Relaxed surfaces of Re2MoAs7 (I4/mmm)

Miller indices refer to the conventional cell with roughly a = 8.8 Å, c = 8.7 Å. A slab's termination, or an adsorbate's site, needn't be the most stable one. Unless it was free, the lattice is the bulk crystal's, which may come from another functional.

A (112) slab (42 As, 6 Mo and 12 Re atoms), relaxed in RPBE:
60
Lattice="7.6988 0 0 0 12.6036 0 0 0 25.4401" pbc="T T F"
As 1.716 3.428 7.186
As 2.918 12.54 7.421
As 3.709 4.548 8.047
As 3.666 8.004 8.243
As 5.837 1.956 8.473
Mo 5.626 6.327 8.458
As 5.822 10.664 8.48
As 0.559 6.355 8.632
Re 3.377 2.064 8.658
Re 3.375 10.488 8.71
As 6.725 4.187 9.593
As 6.737 8.457 9.569
Mo 6.762 0.005 9.743
Re 1.674 4.143 9.689
Re 1.658 8.452 9.731
As 1.182 10.986 9.93
As 4.21 12.589 9.858
As 1.188 1.575 9.964
As 3.751 3.143 10.939
As 2.459 6.282 10.9
As 5.015 6.3 10.889
As 3.759 9.455 10.98
As 6.312 1.591 11.825
As 6.308 11.018 11.822
Mo 0.725 0 12.064
As 0.76 4.202 12.099
Re 5.861 4.156 12.104
As 0.773 8.392 12.122
Re 5.866 8.448 12.091
As 3.297 12.602 12.23
As 6.788 6.304 13.21
As 1.625 2.099 13.341
Re 4.224 2.146 13.336
As 1.613 10.514 13.318
Re 4.219 10.457 13.349
Mo 1.661 6.302 13.376
As 3.772 4.711 13.615
As 3.777 7.887 13.618
As 7.626 0.02 14.54
As 6.334 3.159 14.501
As 6.326 9.45 14.461
As 5.07 0.002 14.551
As 1.198 4.727 15.476
As 1.204 7.92 15.51
As 5.874 6.316 15.582
Mo 3.323 6.296 15.697
Re 0.727 10.454 15.709
As 3.359 2.115 15.848
Re 0.712 2.159 15.751
As 3.347 10.449 15.871
Re 6.71 8.418 16.73
Re 6.708 4.238 16.782
As 1.827 12.55 16.808
As 4.247 4.346 16.967
As 4.263 8.241 16.96
Mo 4.458 12.578 16.982
As 6.419 10.901 17.197
As 6.375 1.754 17.393
As 7.166 6.365 18.019
As 0.67 2.874 18.254

A (112) slab with H added as an adsorbate (42 As, 1 H, 6 Mo and 12 Re atoms), relaxed in RPBE with the first 42 atoms held:
61
Lattice="7.6988 0 0 0 12.6036 0 0 0 25.4401" pbc="T T F"
As 1.716 3.428 5.936
As 2.918 12.54 6.171
As 3.709 4.548 6.797
As 3.666 8.004 6.993
As 5.837 1.956 7.223
Mo 5.626 6.327 7.208
As 5.822 10.664 7.23
Re 3.377 2.064 7.408
As 0.559 6.355 7.382
Re 3.375 10.488 7.46
As 6.725 4.187 8.343
As 6.737 8.457 8.319
Re 1.674 4.143 8.439
Mo 6.762 0.005 8.493
Re 1.658 8.452 8.481
As 4.21 12.589 8.608
As 1.188 1.575 8.714
As 1.182 10.986 8.68
As 2.459 6.282 9.65
As 5.015 6.3 9.639
As 3.751 3.143 9.689
As 3.759 9.455 9.73
As 6.312 1.591 10.575
As 6.308 11.018 10.572
Mo 0.725 0 10.814
As 0.76 4.202 10.849
Re 5.866 8.448 10.841
Re 5.861 4.156 10.854
As 0.773 8.392 10.872
As 3.297 12.602 10.98
As 6.788 6.304 11.96
As 1.625 2.099 12.091
Re 4.224 2.146 12.086
Mo 1.661 6.302 12.126
As 1.613 10.514 12.068
Re 4.219 10.457 12.099
As 3.772 4.711 12.365
As 3.777 7.887 12.368
As 6.326 9.45 13.211
As 5.07 0.002 13.301
As 7.626 0.02 13.29
As 6.334 3.159 13.251
As 1.201 4.732 14.224
As 5.873 6.33 14.337
As 1.205 7.925 14.26
Re 0.736 10.468 14.448
Re 0.716 2.165 14.495
Mo 3.321 6.312 14.45
As 3.345 2.136 14.63
As 3.352 10.457 14.594
Re 6.721 4.253 15.531
Re 6.714 8.428 15.49
As 1.801 12.572 15.548
As 4.262 4.372 15.719
As 4.264 8.268 15.695
Mo 4.459 12.576 15.792
As 6.428 10.892 15.948
As 6.416 1.768 16.141
As 7.187 6.378 16.766
H 3.876 11.339 16.813
As 0.673 2.886 17.019

A (112) slab with H added as an adsorbate (42 As, 1 H, 6 Mo and 12 Re atoms), relaxed in RPBE with the first 42 atoms held:
61
Lattice="7.6988 0 0 0 12.6036 0 0 0 25.4401" pbc="T T F"
As 1.716 3.428 5.936
As 2.918 12.54 6.171
As 3.709 4.548 6.797
As 3.666 8.004 6.993
As 5.837 1.956 7.223
Mo 5.626 6.327 7.208
As 5.822 10.664 7.23
Re 3.377 2.064 7.408
As 0.559 6.355 7.382
Re 3.375 10.488 7.46
As 6.725 4.187 8.343
As 6.737 8.457 8.319
Re 1.674 4.143 8.439
Mo 6.762 0.005 8.493
Re 1.658 8.452 8.481
As 4.21 12.589 8.608
As 1.188 1.575 8.714
As 1.182 10.986 8.68
As 2.459 6.282 9.65
As 5.015 6.3 9.639
As 3.751 3.143 9.689
As 3.759 9.455 9.73
As 6.312 1.591 10.575
As 6.308 11.018 10.572
Mo 0.725 0 10.814
As 0.76 4.202 10.849
Re 5.866 8.448 10.841
Re 5.861 4.156 10.854
As 0.773 8.392 10.872
As 3.297 12.602 10.98
As 6.788 6.304 11.96
As 1.625 2.099 12.091
Re 4.224 2.146 12.086
Mo 1.661 6.302 12.126
As 1.613 10.514 12.068
Re 4.219 10.457 12.099
As 3.772 4.711 12.365
As 3.777 7.887 12.368
As 6.326 9.45 13.211
As 5.07 0.002 13.301
As 7.626 0.02 13.29
As 6.334 3.159 13.251
As 1.199 4.718 14.237
As 5.871 6.309 14.33
As 1.195 7.908 14.263
Mo 3.319 6.288 14.447
Re 0.724 2.151 14.488
Re 0.719 10.442 14.464
As 3.366 2.117 14.588
As 3.336 10.409 14.627
Re 6.702 4.224 15.535
Re 6.706 8.398 15.486
As 1.808 12.561 15.502
As 4.246 4.324 15.707
As 4.252 8.227 15.714
Mo 4.39 12.554 15.77
As 6.431 10.868 15.985
As 6.416 1.714 16.088
As 7.138 6.351 16.784
H 3.973 1.081 17.007
As 0.631 2.856 17.032
